Relaxed crystal structures

KSr4(BO3)3 (Ama2), relaxed in r2SCAN:
{"group": "Ama2", "cell": {"a": 11.033, "b": 11.971, "c": 6.89}, "sites": [["K", "4b", 0.25, 0.0832, 0.0024], ["Sr", "4a", 0, 0, 0.4566], ["Sr", "4b", 0.25, 0.3544, 0.2362], ["Sr", "8c", 0.0298, 0.2851, 0.6031], ["B", "4a", 0, 0, 0.8867], ["B", "4b", 0.25, 0.1246, 0.43], ["B", "4b", 0.25, 0.3296, 0.8153], ["O", "4a", 0, 0, 0.0858], ["O", "4b", 0.25, 0.0454, 0.5723], ["O", "4b", 0.25, 0.3541, 0.6206], ["O", "8c", 0.0257, 0.4022, 0.2865], ["O", "8c", 0.1419, 0.1659, 0.3501], ["O", "8c", 0.1419, 0.3132, 0.916]]}

Na3B5O8S (P21/c), relaxed in r2SCAN:
{"group": "P2_1/c", "cell": {"a": 11.411, "b": 6.258, "c": 10.939, "beta": 93.94}, "sites": [["Na", "4e", 0.02, 0.2191, 0.3896], ["Na", "4e", 0.2134, 0.0778, 0.1458], ["Na", "4e", 0.4744, 0.1941, 0.1969], ["B", "4e", 0.1404, 0.6171, 0.3171], ["B", "4e", 0.2993, 0.5956, 0.1733], ["B", "4e", 0.3132, 0.1154, 0.8731], ["B", "4e", 0.3253, 0.0097, 0.4554], ["B", "4e", 0.38, 0.6575, 0.5226], ["O", "4e", 0.1868, 0.6808, 0.2104], ["O", "4e", 0.1906, 0.0473, 0.8856], ["O", "4e", 0.2788, 0.0454, 0.5642], ["O", "4e", 0.3212, 0.1507, 0.3605], ["O", "4e", 0.3636, 0.0239, 0.7678], ["O", "4e", 0.3694, 0.7107, 0.6419], ["O", "4e", 0.3799, 0.0528, 0.9905], ["O", "4e", 0.3812, 0.6838, 0.9344], ["S", "4e", 0.0105, 0.7462, 0.8657]]}

Li3La2(BO3)3 (P21/c), relaxed in r2SCAN:
{"group": "P2_1/c", "cell": {"a": 5.878, "b": 14.222, "c": 9.486, "beta": 113.25}, "sites": [["Li", "4e", 0.0579, 0.1107, 0.2061], ["Li", "4e", 0.4245, 0.6665, 0.4965], ["Li", "4e", 0.4211, 0.215, 0.2103], ["La", "4e", 0.0583, 0.6641, 0.6904], ["La", "4e", 0.3456, 0.002, 0.6598], ["B", "4e", 0.1152, 0.6782, 0.0154], ["B", "4e", 0.2653, 0.0138, 0.0142], ["B", "4e", 0.3831, 0.1642, 0.4699], ["O", "4e", 0.045, 0.5963, 0.9307], ["O", "4e", 0.0933, 0.7366, 0.4437], ["O", "4e", 0.1505, 0.0048, 0.857], ["O", "4e", 0.2151, 0.6709, 0.1735], ["O", "4e", 0.3126, 0.1013, 0.0811], ["O", "4e", 0.3314, 0.5658, 0.6047], ["O", "4e", 0.3232, 0.2424, 0.3774], ["O", "4e", 0.3325, 0.0756, 0.4054], ["O", "4e", 0.491, 0.1706, 0.6274]]}

RbZn4(BO3)3 (P2/c), relaxed in r2SCAN:
{"group": "P2/c", "cell": {"a": 6.854, "b": 5, "c": 12.696, "beta": 92.46}, "sites": [["Rb", "2e", 0, 0.2289, 0.25], ["Zn", "4g", 0.209, 0.3348, 0.5609], ["Zn", "4g", 0.487, 0.1494, 0.1246], ["B", "2f", 0.5, 0.6538, 0.25], ["B", "4g", 0.1897, 0.1531, 0.9535], ["O", "2f", 0.5, 0.3773, 0.25], ["O", "4g", 0.0436, 0.2525, 0.8914], ["O", "4g", 0.2628, 0.1057, 0.4381], ["O", "4g", 0.2737, 0.2956, 0.0378], ["O", "4g", 0.4065, 0.2087, 0.669]]}
